Relaxed structures: P4/nmm NaMgAs(101) on Pm-3m SrTiO3(100)

2 cells of NaMgAs(101) on 5 of SrTiO3(100), with [010] along [012]; the film is strained by +4.9% and −0.1% in the plane and −1.7% along its normal. The learned potential PET-MAD placed the film on the substrate, for up to three pairs of terminations. DFT then relaxed up to 6 Å on each side of the interface, with the rest of the substrate held and the rest of the film rigid, and the same atoms of each slab alone.

The interface (20 As, 20 Mg, 20 Na, 75 O, 25 Sr and 25 Ti atoms), relaxed in r2SCAN+rVV10:
185
Lattice="3.902 7.804 0 -7.804 3.902 0 0 0 50.4" pbc="T T F"
O -1.954 1.948 7.327
O -5.856 5.85 7.327
O -1.954 5.85 7.327
O 1.948 5.85 7.327
O -1.954 9.752 7.327
Sr -7.8 3.904 7.535
Sr -3.898 3.904 7.535
Sr 0.004 3.904 7.535
Sr -3.898 7.806 7.535
Sr 0.004 7.806 7.535
Ti -1.95 1.952 9.227
Ti -5.852 5.854 9.227
Ti -1.95 5.854 9.227
Ti 1.952 5.854 9.227
Ti -1.95 9.756 9.227
O -0.001 1.949 9.273
O -5.854 3.9 9.272
O -1.952 3.9 9.272
O 1.95 3.9 9.272
O -3.903 5.851 9.273
O -0.001 5.851 9.273
O -1.952 7.802 9.272
O 1.95 7.802 9.272
O -3.903 9.753 9.273
O -0.001 9.753 9.273
O -1.952 1.949 11.239
O -5.854 5.851 11.239
O -1.952 5.851 11.239
O 1.95 5.851 11.239
O -1.952 9.753 11.239
Sr -7.802 3.903 11.281
Sr -3.9 3.903 11.281
Sr 0.002 3.903 11.281
Sr -3.9 7.805 11.281
Sr 0.002 7.805 11.281
O -3.902 1.951 13.174
Ti -1.951 1.951 13.174
O 0 1.951 13.174
O -5.853 3.902 13.174
O -1.951 3.902 13.174
O 1.951 3.902 13.174
Ti -5.853 5.853 13.174
O -3.902 5.853 13.174
Ti -1.951 5.853 13.174
O 0 5.853 13.174
Ti 1.951 5.853 13.174
O -1.951 7.804 13.174
O 1.951 7.804 13.174
O -3.902 9.755 13.174
Ti -1.951 9.755 13.174
Sr 0 0 15.124
O -1.951 1.951 15.124
Sr -3.902 3.902 15.124
Sr 0 3.902 15.124
O -5.853 5.853 15.124
O -1.951 5.853 15.124
O 1.951 5.853 15.124
Sr -3.902 7.804 15.124
Sr 0 7.804 15.124
O -1.951 9.755 15.124
O -3.902 1.951 17.075
Ti -1.951 1.951 17.075
O 0 1.951 17.075
O -5.853 3.902 17.075
O -1.951 3.902 17.075
O 1.951 3.902 17.075
Ti -5.853 5.853 17.075
O -3.902 5.853 17.075
Ti -1.951 5.853 17.075
O 0 5.853 17.075
Ti 1.951 5.853 17.075
O -1.951 7.804 17.075
O 1.951 7.804 17.075
O -3.902 9.755 17.075
Ti -1.951 9.755 17.075
Sr 0 0 19.026
O -1.951 1.951 19.026
Sr -3.902 3.902 19.026
Sr 0 3.902 19.026
O -5.853 5.853 19.026
O -1.951 5.853 19.026
O 1.951 5.853 19.026
Sr -3.902 7.804 19.026
Sr 0 7.804 19.026
O -1.951 9.755 19.026
O -3.877 1.954 20.943
O 0.003 5.853 20.934
Ti 1.933 5.851 20.926
O -5.845 7.808 20.934
Ti -1.988 1.945 20.971
O 0.011 1.957 21.011
O -5.849 3.929 20.999
O -1.941 3.889 20.989
O -3.895 5.847 20.975
Ti -5.859 5.864 20.968
Ti -1.949 5.859 20.983
O -1.949 7.796 20.973
O 1.96 7.8 20.999
O -3.906 9.762 20.99
Ti -1.977 9.755 21.025
Sr 0.017 0.065 22.915
Sr -3.929 3.901 22.865
Sr -0.068 3.858 22.892
O -1.911 5.842 22.927
O 1.886 5.778 22.879
Sr -3.88 7.77 22.895
O -1.852 9.752 22.877
O -1.976 1.947 22.986
O -5.791 5.952 22.982
Sr -0.079 7.837 22.964
O -3.906 9.855 24.481
O 0.082 5.721 24.733
Ti 1.952 5.856 24.682
Ti -2.118 1.894 24.928
O -3.976 2.03 24.917
O 0.058 2.039 24.942
O -5.78 3.936 24.893
Ti -5.896 5.838 24.927
Ti -1.847 5.814 24.913
O -2.105 7.789 24.856
O 1.983 7.79 24.911
O -2.034 3.892 24.95
O -3.793 5.783 24.997
Ti -2.155 9.692 25.001
O -5.579 7.89 25.127
Mg -4.007 3.867 26.017
Mg -3.835 7.444 26.325
Na 0.047 3.849 26.405
Na -0.037 0.4 26.595
As -2.943 9.679 27.471
As -1.171 6.116 27.584
As -2.353 2.157 27.701
As -5.363 5.686 27.675
Mg -0.727 8.596 28.232
Mg -3.038 4.663 28.622
Na 2.257 6.725 28.977
Na 0.377 2.833 29.291
Na -3.803 7.641 29.697
Na -5.922 3.563 29.802
Mg -2.678 2.069 30.326
Mg -0.854 6.019 30.261
As -0.946 8.548 31.07
As -2.95 4.603 31.24
As -0.47 0.911 31.348
As 1.444 4.87 31.268
Mg -0.689 3.49 32.164
Mg 1.262 7.392 32.164
Na -5.329 5.819 32.653
Na -3.378 9.721 32.653
Na -3.765 2.574 33.484
Na -1.814 6.476 33.484
Mg -0.59 1.005 33.98
Mg 1.361 4.907 33.98
As -0.788 3.548 34.832
As 1.163 7.45 34.832
As -6.146 3.778 34.969
As -4.195 7.68 34.969
Mg -6.345 6.319 35.819
Mg -4.394 10.22 35.819
Na -3.182 4.745 36.308
Na -1.231 8.647 36.308
Na -1.617 1.5 37.139
Na 0.334 5.402 37.139
Mg -6.246 3.833 37.635
Mg -4.295 7.735 37.635
As -6.444 6.376 38.487
As -4.493 10.278 38.487
As -3.992 2.707 38.598
As -2.041 6.609 38.598
Mg -4.167 5.232 39.464
Mg -2.216 9.134 39.464
Na -1.071 3.694 39.879
Na 0.88 7.596 39.879
Na -7.263 4.341 40.702
Na -5.313 8.243 40.702
Mg -4.142 2.782 41.311
Mg -2.191 6.684 41.311
As -4.278 5.29 42.115
As -2.327 9.192 42.115
As -1.823 1.622 42.38
As 0.128 5.524 42.38
Mg -2.024 4.16 42.981
Mg -0.073 8.062 42.981
Na 0.985 2.657 43.149
Na 2.936 6.559 43.149

The strained slab of P4/nmm NaMgAs(101) alone (20 As, 20 Mg and 20 Na atoms), relaxed in r2SCAN+rVV10:
60
Lattice="3.902 7.804 0 -7.804 3.902 0 0 0 30.24" pbc="T T F"
Na -0.053 0.789 6.87
Na 1.9 4.691 6.865
Mg -4.845 3.184 7.046
Mg -2.891 7.086 7.043
As -5.042 5.725 7.644
As -3.094 9.624 7.641
As -2.588 2.058 7.911
As -0.636 5.961 7.912
Mg -2.728 4.565 8.713
Mg -0.78 8.468 8.716
Na 0.4 3.002 9.316
Na 2.347 6.9 9.314
Na -5.777 3.661 10.156
Na -3.836 7.552 10.151
Mg -2.697 2.108 10.559
Mg -0.747 6.011 10.56
As -2.871 4.636 11.43
As -0.92 8.537 11.43
As -0.42 0.974 11.529
As 1.531 4.875 11.53
Mg -0.61 3.505 12.39
Mg 1.341 7.407 12.39
Na -5.251 5.834 12.879
Na -3.3 9.736 12.879
Na -3.686 2.589 13.71
Na -1.735 6.491 13.71
Mg -0.511 1.02 14.206
Mg 1.44 4.922 14.206
As -0.71 3.563 15.058
As 1.241 7.465 15.058
As -6.068 3.793 15.195
As -4.117 7.695 15.195
Mg -6.266 6.333 16.045
Mg -4.315 10.235 16.045
Na -3.103 4.76 16.534
Na -1.152 8.662 16.534
Na -1.538 1.515 17.365
Na 0.413 5.417 17.365
Mg -6.167 3.848 17.861
Mg -4.216 7.75 17.861
As -6.366 6.391 18.713
As -4.415 10.293 18.713
As -3.913 2.722 18.824
As -1.962 6.624 18.824
Mg -4.088 5.247 19.69
Mg -2.137 9.149 19.69
Na -0.992 3.709 20.104
Na 0.959 7.611 20.104
Na -7.185 4.356 20.928
Na -5.234 8.258 20.928
Mg -4.064 2.797 21.537
Mg -2.113 6.699 21.537
As -4.2 5.305 22.341
As -2.249 9.207 22.341
As -1.744 1.637 22.606
As 0.207 5.539 22.606
Mg -1.946 4.175 23.207
Mg 0.005 8.077 23.207
Na 1.063 2.672 23.375
Na 3.014 6.574 23.375

The interface (20 As, 20 Mg, 20 Na, 75 O, 25 Sr and 25 Ti atoms), relaxed in r2SCAN+rVV10:
185
Lattice="3.902 7.804 0 -7.804 3.902 0 0 0 50.4" pbc="T T F"
O -3.856 1.98 7.147
O 0.046 1.979 7.147
O -5.815 3.937 7.141
O -1.913 3.937 7.141
O -3.856 5.881 7.147
O 0.046 5.881 7.147
O -5.815 7.839 7.141
O -1.913 7.839 7.141
O 1.989 7.839 7.141
O -3.856 9.783 7.147
Ti -2.012 1.904 7.235
Ti -5.914 5.806 7.235
Ti -2.012 5.806 7.235
Ti 1.89 5.806 7.235
Ti -2.012 9.708 7.235
Sr -3.937 3.886 8.975
Sr -0.035 3.886 8.975
Sr -3.937 7.787 8.975
Sr -0.035 7.787 8.975
Sr 3.867 7.787 8.975
O -1.932 1.957 9.075
O -5.834 5.859 9.075
O -1.932 5.859 9.075
O 1.97 5.859 9.075
O -1.932 9.761 9.075
Ti -1.994 1.948 11.043
O -3.88 1.952 11.026
O 0.022 1.952 11.026
O -5.825 3.902 11.026
O -1.923 3.902 11.026
Ti -5.896 5.85 11.043
Ti -1.994 5.85 11.043
Ti 1.908 5.85 11.043
O -3.88 5.854 11.026
O 0.022 5.854 11.026
O -5.825 7.804 11.026
O -1.923 7.804 11.026
O 1.979 7.804 11.026
O -3.88 9.756 11.026
Ti -1.994 9.752 11.043
Sr 0 0 12.965
O -1.951 1.951 12.965
Sr -3.902 3.902 12.965
Sr 0 3.902 12.965
O -5.853 5.853 12.965
O -1.951 5.853 12.965
O 1.951 5.853 12.965
Sr -3.902 7.804 12.965
Sr 0 7.804 12.965
O -1.951 9.755 12.965
O -3.902 1.951 14.916
Ti -1.951 1.951 14.916
O 0 1.951 14.916
O -5.853 3.902 14.916
O -1.951 3.902 14.916
O 1.951 3.902 14.916
Ti -5.853 5.853 14.916
O -3.902 5.853 14.916
Ti -1.951 5.853 14.916
O 0 5.853 14.916
Ti 1.951 5.853 14.916
O -1.951 7.804 14.916
O 1.951 7.804 14.916
O -3.902 9.755 14.916
Ti -1.951 9.755 14.916
Sr 0 0 16.867
O -1.951 1.951 16.867
Sr -3.902 3.902 16.867
Sr 0 3.902 16.867
O -5.853 5.853 16.867
O -1.951 5.853 16.867
O 1.951 5.853 16.867
Sr -3.902 7.804 16.867
Sr 0 7.804 16.867
O -1.951 9.755 16.867
O -3.902 1.951 18.818
Ti -1.951 1.951 18.818
O 0 1.951 18.818
O -5.853 3.902 18.818
O -1.951 3.902 18.818
O 1.951 3.902 18.818
Ti -5.853 5.853 18.818
O -3.902 5.853 18.818
Ti -1.951 5.853 18.818
O 0 5.853 18.818
Ti 1.951 5.853 18.818
O -1.951 7.804 18.818
O 1.951 7.804 18.818
O -3.902 9.755 18.818
Ti -1.951 9.755 18.818
Sr -7.784 3.909 20.725
Sr -3.912 3.917 20.727
Sr 0.003 3.896 20.723
O -5.867 5.878 20.747
O -1.94 5.869 20.726
Sr -3.896 7.792 20.736
Sr -0.023 7.807 20.738
O -1.958 1.911 20.784
O 1.96 5.862 20.79
O -1.945 9.739 20.761
O -5.851 3.893 22.637
O -1.951 3.888 22.636
O 0.009 1.945 22.716
Ti -1.948 1.963 22.73
O -3.903 5.866 22.65
Ti -1.954 5.855 22.733
O 0.01 5.867 22.681
Ti 1.942 5.856 22.727
O -1.957 7.817 22.725
O -3.927 9.757 22.746
Ti -5.841 5.829 22.769
O -5.843 7.809 22.78
O 1.943 7.814 22.796
O 0.013 9.747 22.798
Ti -1.964 9.771 22.767
Sr 0.02 3.958 24.443
Sr -3.826 3.917 24.515
Sr -3.861 7.715 24.55
Sr 3.85 7.798 24.468
O -1.969 5.803 24.569
Sr -0.117 7.81 24.566
O -5.763 5.713 24.656
O -2.017 9.806 24.659
O -1.828 2.088 24.752
O 1.854 5.868 24.762
Mg -1.505 2.266 26.695
Mg 1.664 5.876 26.709
Na -5.92 5.28 26.921
Na -2.157 9.948 26.855
As 0.691 3.729 27.658
As -1.605 7.443 27.749
As 3.04 7.756 27.724
As -3.623 3.492 27.759
Mg -1.473 4.975 28.431
Mg 0.534 8.708 28.61
Na -4.474 6.939 29.11
Na -2.944 10.576 29.622
Na -0.338 2.092 30.023
Na 1.405 5.81 30.108
Mg -3.507 3.534 30.423
Mg -1.546 7.443 30.425
As -1.363 4.897 31.272
As 0.618 8.786 31.317
As -5.728 4.685 31.505
As -3.813 8.567 31.525
Mg -3.57 6.016 32.35
Mg -1.619 9.918 32.35
Na 1.077 3.7 32.839
Na 3.029 7.602 32.839
Na -2.458 3.005 33.67
Na -0.507 6.907 33.67
Mg -5.618 4.604 34.166
Mg -3.667 8.506 34.166
As -3.464 5.971 35.018
As -1.513 9.872 35.018
As -0.065 1.822 35.155
As 1.886 5.724 35.155
Mg -5.718 7.09 36.005
Mg -3.767 10.992 36.005
Na -1.07 4.774 36.494
Na 0.881 8.676 36.494
Na -4.606 4.079 37.325
Na -2.655 7.981 37.325
Mg 0.038 1.776 37.821
Mg 1.989 5.678 37.821
As -5.612 7.045 38.673
As -3.661 10.946 38.673
As -2.215 2.903 38.784
As -0.264 6.805 38.784
Mg -0.09 4.278 39.65
Mg 1.861 8.18 39.65
Na -3.178 5.832 40.064
Na -1.227 9.734 40.064
Na -6.749 5.168 40.888
Na -4.798 9.07 40.888
Mg -2.065 2.828 41.496
Mg -0.114 6.73 41.496
As 0.024 4.224 42.3
As 1.975 8.126 42.3
As -4.384 3.987 42.566
As -2.433 7.889 42.566
Mg -2.232 5.349 43.167
Mg -0.282 9.251 43.167
Na -5.241 6.854 43.335
Na -3.29 10.756 43.335
